Relaxed surfaces of Pd3Se (Cmcm)

Miller indices refer to the conventional cell with roughly a = 7.8 Å, b = 5.7 Å, c = 6.1 Å. A slab's termination, or an adsorbate's site, needn't be the most stable one. Unless it was free, the lattice is the bulk crystal's, which may come from another functional.

A (001) slab (36 Pd and 12 Se atoms), relaxed in r2SCAN:
48
Lattice="4.7518 0 0 -1.8142 9.0382 0 0 0 32.8941" pbc="T T F"
Pd -1.437 8.508 7.475
Se 0.651 5.684 8.338
Se 3.823 1.229 8.37
Pd 1.541 1.844 8.953
Pd 3.106 6.287 9.017
Pd 0.769 8.056 8.955
Pd 3.964 3.565 9.05
Pd 1.557 4.358 10.203
Pd -1.707 8.921 10.244
Pd 2.531 0.482 11.721
Pd 0.218 2.268 11.717
Pd -0.755 5.01 11.688
Pd 1.686 6.773 11.67
Se 2.598 2.95 11.849
Se -0.677 7.47 11.854
Pd 1.492 4.506 13.328
Pd -1.797 8.996 13.34
Se 3.679 1.479 14.873
Pd 1.311 2.156 14.894
Pd 3.761 3.943 14.913
Se 0.394 5.998 14.872
Pd 0.482 8.459 14.933
Pd 2.778 6.68 14.952
Pd 1.462 4.504 16.438
Pd 0.007 0.015 16.456
Pd 1.628 6.877 17.942
Pd 2.46 0.576 17.981
Pd 0.158 2.363 18
Se 2.541 3.04 18.021
Pd -0.827 5.098 17.961
Se -0.739 7.559 18.022
Pd 4.729 0.013 19.566
Pd 1.452 4.561 19.554
Se 3.623 1.57 21.045
Se 0.331 6.087 21.04
Pd 1.251 2.251 21.177
Pd 3.689 4.037 21.173
Pd 2.72 6.785 21.224
Pd 0.409 8.547 21.206
Pd 4.664 0.161 22.692
Pd 1.362 4.637 22.65
Pd 2.256 0.955 23.844
Pd -0.072 2.675 23.941
Pd 3.638 5.502 23.939
Pd 1.3 7.27 23.877
Se 2.397 3.29 24.524
Se -0.996 7.873 24.556
Pd 1.092 5.049 25.419

A (111) slab (18 Pd and 6 Se atoms), relaxed in r2SCAN with the first 8 atoms held:
24
Lattice="4.7518 0 0 1.4688 7.676 0 0 0 24.7092" pbc="T T F"
Pd 0.82 3.277 10.793
Pd 3.283 4.863 11.251
Pd 5.746 6.448 11.709
Pd 3.111 2.224 12.238
Se 0.728 1.828 12.782
Pd 3.283 7.37 13.077
Se 4.369 5.236 13.373
Pd 1.986 4.84 13.916
Se 2.079 3.602 7.582
Pd 3.996 6.937 7.93
Pd 4.472 4.249 8.228
Pd 0.847 1.584 8.346
Pd 1.975 5.501 9.068
Se 4.145 0.012 9.485
Pd 3.165 2.351 9.549
Pd 3.296 7.652 10.455
Pd 4.071 0.565 14.465
Pd 1.847 2.266 14.901
Pd 4.244 3.85 15.41
Pd 3.205 7.224 15.83
Pd 1.819 4.89 16.605
Se 5.578 7.087 16.639
Pd 4.975 1.732 17.056
Se 2.69 2.688 17.15

A (101) slab (30 Pd and 10 Se atoms), relaxed in r2SCAN with the first 16 atoms held:
40
Lattice="5.5857 0 0 0 9.8801 0 0 0 25.3963" pbc="T T F"
Se 3.738 4.871 11.013
Se 4.641 9.811 11.013
Pd 1.801 3.687 11.969
Pd 0.992 8.627 11.969
Pd 2.793 0.905 12.221
Pd 0 5.845 12.221
Pd 4.594 3.063 12.473
Pd 3.784 8.003 12.473
Se 0.945 1.879 13.428
Se 1.848 6.819 13.428
Pd 4.594 0.695 14.383
Pd 3.784 5.635 14.383
Pd 2.793 2.853 14.635
Pd 0 7.793 14.635
Pd 1.801 0.071 14.887
Pd 0.992 5.011 14.887
Se 0.972 4.083 7.329
Se 1.821 9.023 7.329
Pd 1.919 1.817 7.838
Pd 4.752 2.543 7.826
Pd 0.873 6.757 7.838
Pd 3.626 7.484 7.826
Pd 3.008 4.748 8.474
Pd 5.371 9.688 8.474
Pd 0.199 4.653 9.605
Pd 2.594 9.593 9.605
Pd 3.365 2.487 10.045
Pd 5.014 7.427 10.045
Pd 0.572 1.764 10.325
Pd 2.221 6.704 10.325
Se 4.591 3.869 15.962
Se 3.788 8.809 15.962
Pd 0.968 2.61 16.761
Pd 1.825 7.55 16.761
Pd 3.704 1.717 17.027
Pd 4.675 6.657 17.027
Pd 2.658 4.772 17.116
Pd 0.135 9.712 17.116
Se 1.807 1.022 18.313
Se 0.986 5.962 18.313

A (001) slab (72 Pd and 24 Se atoms), relaxed in r2SCAN with the first 60 atoms held:
96
Lattice="4.7518 0 0 1.1235 18.0765 0 0 0 32.8941" pbc="T T F"
Pd 2.463 0.563 11.794
Pd 0.172 2.351 11.794
Se 2.555 3.024 11.794
Pd 3.931 5.082 11.794
Pd 1.641 6.87 11.794
Se 4.024 7.543 11.794
Pd 0.648 9.602 11.794
Pd 3.11 11.39 11.794
Se 5.493 12.062 11.794
Pd 2.117 14.121 11.794
Pd 4.578 15.909 11.794
Se 2.21 16.581 11.794
Pd 0 0 13.345
Pd 1.469 4.519 13.345
Pd 2.938 9.038 13.345
Pd 4.406 13.557 13.345
Se 3.666 1.495 14.896
Pd 1.297 2.168 14.896
Pd 3.758 3.956 14.896
Se 0.383 6.014 14.896
Pd 2.766 6.687 14.896
Pd 5.227 8.475 14.896
Se 1.851 10.533 14.896
Pd 4.235 11.206 14.896
Pd 1.944 12.994 14.896
Se 3.32 15.053 14.896
Pd 5.703 15.725 14.896
Pd 3.413 17.513 14.896
Pd 0 0 16.447
Pd 1.469 4.519 16.447
Pd 2.938 9.038 16.447
Pd 4.406 13.557 16.447
Pd 2.463 0.563 17.998
Pd 0.172 2.351 17.998
Se 2.555 3.024 17.998
Pd 3.931 5.082 17.998
Pd 1.641 6.87 17.998
Se 4.024 7.543 17.998
Pd 0.648 9.602 17.998
Pd 3.11 11.39 17.998
Se 5.493 12.062 17.998
Pd 2.117 14.121 17.998
Pd 4.578 15.909 17.998
Se 2.21 16.581 17.998
Pd 0 0 19.549
Pd 1.469 4.519 19.549
Pd 2.938 9.038 19.549
Pd 4.406 13.557 19.549
Se 3.666 1.495 21.101
Pd 1.297 2.168 21.101
Pd 3.758 3.956 21.101
Se 0.383 6.014 21.101
Pd 2.766 6.687 21.101
Pd 5.227 8.475 21.101
Se 1.851 10.533 21.101
Pd 4.235 11.206 21.101
Pd 1.944 12.994 21.101
Se 3.32 15.053 21.101
Pd 5.703 15.725 21.101
Pd 3.413 17.513 21.101
Se 1.646 14.763 7.196
Pd 3.209 8.679 7.506
Pd 1.104 17.204 7.529
Pd 3.993 15.012 8.04
Se 3.825 1.372 8.306
Se 0.525 5.828 8.388
Se 1.918 10.448 8.412
Pd 2.145 12.86 8.849
Pd 4.373 11.041 8.944
Pd 3.476 17.522 8.924
Pd 1.487 2.079 8.985
Pd 2.985 6.45 9.04
Pd 0.675 8.21 8.978
Pd 3.865 3.725 9.057
Pd 1.63 15.48 9.532
Pd 4.742 0.079 10.229
Pd 1.462 4.525 10.249
Pd 4.446 13.49 10.212
Pd 2.957 9.068 10.269
Pd 1.458 4.51 22.624
Pd 2.945 9.053 22.647
Pd 4.741 0.01 22.656
Pd 4.401 13.569 22.656
Pd 2.341 0.762 23.846
Pd 5.295 9.904 23.782
Pd 2.905 11.584 23.821
Pd 2.006 14.368 23.834
Pd 4.35 16.096 23.815
Pd 4.783 2.521 23.912
Pd 3.744 5.359 23.923
Pd 1.424 7.131 23.868
Se 2.494 3.13 24.458
Se 3.881 7.747 24.496
Se 5.378 12.255 24.473
Se 2.054 16.734 24.47
Pd 1.213 4.889 25.392
